Relaxed surfaces of Rh3Sb2 (P-6m2)

Miller indices refer to the conventional cell with roughly a = 7.5 Å, c = 4.0 Å. A slab's termination, or an adsorbate's site, needn't be the most stable one. Unless it was free, the lattice is the bulk crystal's, which may come from another functional.

A (0001) slab (12 Rh and 8 Sb atoms), relaxed in RPBE with the first 10 atoms held:
20
Lattice="7.7147 0 0 -3.8574 6.6812 0 0 0 20.2063" pbc="T T F"
Sb 2.029 1.171 6.014
Sb 5.686 1.171 6.014
Rh 0 2.712 5.959
Sb 3.857 4.338 6.014
Rh -1.509 5.325 5.959
Rh 1.509 5.325 5.959
Rh 3.857 0.489 7.875
Rh 2.352 3.096 7.875
Rh 5.363 3.096 7.875
Sb 0 4.454 7.875
Sb 2.072 1.196 9.838
Sb 5.643 1.196 9.838
Sb 3.857 4.289 9.838
Rh 0 2.75 9.88
Rh -1.476 5.306 9.88
Rh 1.476 5.306 9.88
Rh 3.857 0.544 11.597
Rh 2.4 3.068 11.597
Rh 5.315 3.068 11.597
Sb 0 4.454 11.924

A (0001) slab (12 Rh and 8 Sb atoms), relaxed in RPBE with the first 10 atoms held:
20
Lattice="7.7147 0 0 -3.8574 6.6812 0 0 0 20.2063" pbc="T T F"
Sb 0 4.454 5.852
Rh 3.857 0.529 6.112
Rh 2.387 3.076 6.112
Rh 5.328 3.076 6.112
Sb 2.104 1.215 7.875
Sb 5.61 1.215 7.875
Rh 0 2.708 7.875
Sb 3.857 4.251 7.875
Rh -1.512 5.327 7.875
Rh 1.512 5.327 7.875
Sb 0 4.454 9.829
Rh 3.857 0.481 9.871
Rh 2.346 3.1 9.871
Rh 5.369 3.1 9.871
Sb 2.013 1.162 11.705
Sb 5.702 1.162 11.705
Sb 3.857 4.357 11.705
Rh 0 2.718 11.759
Rh -1.503 5.322 11.759
Rh 1.503 5.322 11.759

A (0001) slab with CO added as an adsorbate (1 C, 1 O, 12 Rh and 8 Sb atoms), relaxed in RPBE with the first 10 atoms held:
22
Lattice="7.7147 0 0 -3.8574 6.6812 0 0 0 20.2063" pbc="T T F"
Sb 2.029 1.171 6.014
Sb 5.686 1.171 6.014
Rh 0 2.712 5.959
Sb 3.857 4.338 6.014
Rh -1.509 5.325 5.959
Rh 1.509 5.325 5.959
Rh 3.857 0.489 7.875
Rh 2.352 3.096 7.875
Rh 5.363 3.096 7.875
Sb 0 4.454 7.875
Sb 1.995 1.152 9.758
Sb 5.719 1.152 9.758
Sb 3.857 4.375 9.759
Rh 0 2.766 9.905
Rh -1.463 5.298 9.905
Rh 1.462 5.298 9.906
Rh 3.857 0.59 11.514
Rh 2.44 3.044 11.515
Rh 5.274 3.044 11.516
Sb -0.001 4.453 11.948
C 3.856 2.224 12.821
O 3.856 2.223 14.023
